Relaxed surfaces of FK (P63/mmc)

Miller indices refer to the conventional cell with roughly a = 3.7 Å, c = 6.5 Å. A slab's termination, or an adsorbate's site, needn't be the most stable one. Unless it was free, the lattice is the bulk crystal's, which may come from another functional.

A (11-24) slab (18 F and 18 K atoms), relaxed in r2SCAN:
36
Lattice="6.3366 0 0 0 9.7491 0 0 0 25.2307" pbc="T T F"
K 0.828 2.015 7.813
F 0.039 4.432 7.843
K 5.509 6.89 7.813
F 6.297 9.307 7.843
K 4.202 0.421 9.026
F 3.015 2.742 8.984
K 2.135 5.296 9.026
F 3.322 7.617 8.984
K 5.225 3.963 10.138
K 1.111 8.838 10.138
F 6.28 1.543 10.21
F 0.057 6.417 10.21
F 3.167 0.117 11.403
K 2.08 2.562 11.424
F 3.17 4.992 11.403
K 4.257 7.436 11.424
K 5.266 1.203 12.615
F 0 3.641 12.615
K 1.071 6.078 12.615
F 0 8.515 12.615
F 3.167 2.29 13.827
K 4.257 4.72 13.807
F 3.17 7.164 13.827
K 2.08 9.594 13.807
F 6.28 0.864 15.021
F 0.057 5.739 15.021
K 1.111 3.318 15.093
K 5.225 8.193 15.093
K 4.202 1.986 16.204
F 3.322 4.539 16.247
K 2.135 6.86 16.204
F 3.015 9.414 16.247
K 0.828 0.392 17.418
F 6.297 2.849 17.388
K 5.509 5.266 17.418
F 0.039 7.724 17.388

A (10-10) slab (10 F and 10 K atoms), relaxed in r2SCAN:
20
Lattice="3.6584 0 0 0 6.4427 0 0 0 30.3453" pbc="T T F"
K 0 4.832 8.058
F 1.829 3.3 8.899
F 1.829 6.364 8.899
K 0 1.611 9.799
K 1.829 4.832 11.063
F 0 0.006 12.016
F 0 3.215 12.016
K 1.829 1.611 13.042
K 0 4.832 14.142
F 1.829 0 15.173
F 1.829 3.221 15.173
K 0 1.611 16.203
K 1.829 4.832 17.303
F 0 3.227 18.329
F 0 6.437 18.329
K 1.829 1.611 19.282
K 0 4.832 20.546
F 1.829 0.079 21.447
F 1.829 3.143 21.447
K 0 1.611 22.287

A (10-12) slab (14 F and 14 K atoms), relaxed in r2SCAN:
28
Lattice="3.6584 0 0 0 9.0366 0 0 0 29.866" pbc="T T F"
K 1.829 0.403 7.902
F 0 2.204 8.136
F 1.829 6.87 8.248
K 1.829 4.267 8.468
K 0 7.196 10.021
F 1.829 0.11 10.431
F 0 4.562 10.366
K 0 1.98 10.81
K 1.829 4.998 12.283
F 1.829 2.38 12.684
F 0 6.872 12.671
K 1.829 8.773 13.049
K 0 2.783 14.563
F 0 0.15 14.933
F 1.829 4.668 14.933
K 0 6.553 15.303
K 1.829 0.564 16.817
F 0 2.465 17.195
F 1.829 6.957 17.182
K 1.829 4.338 17.583
K 0 7.357 19.056
F 1.829 0.19 19.435
F 0 4.775 19.5
K 0 2.14 19.845
K 1.829 5.07 21.398
F 1.829 2.467 21.618
F 0 7.132 21.73
K 1.829 8.933 21.964

A (10-11) slab (20 F and 20 K atoms), relaxed in r2SCAN:
40
Lattice="7.3168 0 0 1.8292 7.1796 0 0 0 29.7755" pbc="T T F"
F 1.851 6.945 8.098
K 5.479 4.619 9.037
K 1.843 4.7 9.032
F 3.693 2.778 9.249
K 1.735 1.041 9.379
K 5.597 0.994 9.392
F 7.297 2.917 9.373
F 3.746 5.741 10.588
F 7.226 5.771 10.595
K 3.667 3.358 11.834
K 7.309 3.398 11.896
F 1.818 1.475 12.037
F 5.499 1.47 12.055
K 1.835 6.743 12.223
K 5.481 6.765 12.289
F 1.846 4.39 13.46
F 5.471 4.378 13.498
K 1.833 1.995 14.648
K 5.484 1.987 14.66
F 3.656 0.097 14.917
F 7.319 0.092 14.858
K 3.655 5.373 15.127
K 7.32 5.381 15.115
F 3.641 2.978 16.315
F 7.334 2.99 16.278
K 7.323 0.603 17.487
K 3.653 0.625 17.552
F 3.67 5.893 17.739
F 7.305 5.898 17.72
K 1.821 4.01 17.941
K 5.496 3.97 17.879
F 1.742 1.627 19.187
F 5.578 1.598 19.18
F 5.508 4.451 20.403
K 3.752 6.327 20.397
K 7.207 6.375 20.384
F 1.795 4.591 20.527
K 3.645 2.669 20.744
K 7.325 2.749 20.738
F 3.637 0.423 21.677

A (20-23) slab (32 F and 32 K atoms), relaxed in r2SCAN:
64
Lattice="7.3168 0 0 1.8292 16.0117 0 0 0 25.7587" pbc="T T F"
F 1.831 15.686 8.039
K 1.829 9.528 8.485
K 5.487 9.461 8.5
F 3.686 11.294 8.467
F 7.289 11.294 8.467
K 5.488 13.147 8.558
K 1.83 13.307 8.574
F 1.83 7.145 9.215
F 5.486 7.101 9.248
K 1.72 0.861 9.442
K 5.599 0.859 9.441
F 3.658 2.609 9.614
F 7.319 2.739 9.744
K 1.833 4.636 9.757
K 5.48 4.611 9.771
F 3.752 14.036 10.226
F 7.224 14.034 10.225
K 3.652 7.687 10.961
K 7.322 7.69 10.963
F 1.83 9.674 11.049
F 5.486 9.658 11.073
K 3.667 11.531 11.157
K 7.308 11.53 11.157
F 3.642 5.169 11.628
F 7.335 5.197 11.655
K 1.83 14.826 11.98
K 5.489 14.832 12.046
F 1.816 0.708 12.109
F 5.502 0.706 12.102
K 3.653 2.638 12.269
K 7.323 2.67 12.337
F 5.488 12.228 12.907
F 1.829 12.273 12.852
K 5.481 5.819 13.421
K 1.835 5.85 13.49
F 3.671 7.781 13.649
F 7.303 7.782 13.657
K 1.828 9.668 13.712
K 5.487 9.674 13.779
F 1.846 3.32 14.131
F 5.47 3.292 14.104
K 3.65 12.97 14.602
K 7.326 12.97 14.602
F 1.83 14.843 14.685
F 5.487 14.827 14.709
K 1.836 0.801 14.798
K 5.482 0.799 14.796
F 3.565 10.465 15.533
F 7.41 10.466 15.534
K 3.655 3.853 16.002
K 7.324 3.878 15.987
F 5.485 5.749 16.015
F 1.83 5.88 16.145
K 3.767 7.628 16.316
K 7.206 7.63 16.317
F 3.658 1.344 16.544
F 7.318 1.388 16.511
K 5.487 11.194 17.185
K 1.829 11.354 17.201
F 3.631 13.206 17.291
F 7.345 13.207 17.292
K 1.829 15.039 17.259
K 5.488 14.973 17.274
F 5.486 8.814 17.719
